Relaxed structures from a DFT study of gaseous SiF3I; name: trifluoroiodosilane

They can include metastable forms and fragments. An ion may have rearranged or come apart. Learned potentials proposed many of the starting structures.

The cation of SiF3I (3 F, 1 I and 1 Si atoms, charge +1, doublet), relaxed in ωB97X-D3(BJ):
5
pbc="F F F"
Si -0.182 -0.191 0.122
F -0.393 -1.292 -0.944
F -1.397 0.742 0.358
F 0.523 -0.686 1.407
I 1.449 1.428 -0.943

The anion of SiF3I (3 F, 1 I and 1 Si atoms, charge -1, doublet), relaxed in ωB97X-D3(BJ):
5
pbc="F F F"
Si -0.289 0.14 0.087
F -0.353 -0.974 -1.096
F -1.826 -0.019 0.675
F 0.516 -0.635 1.268
I 1.951 1.487 -0.934
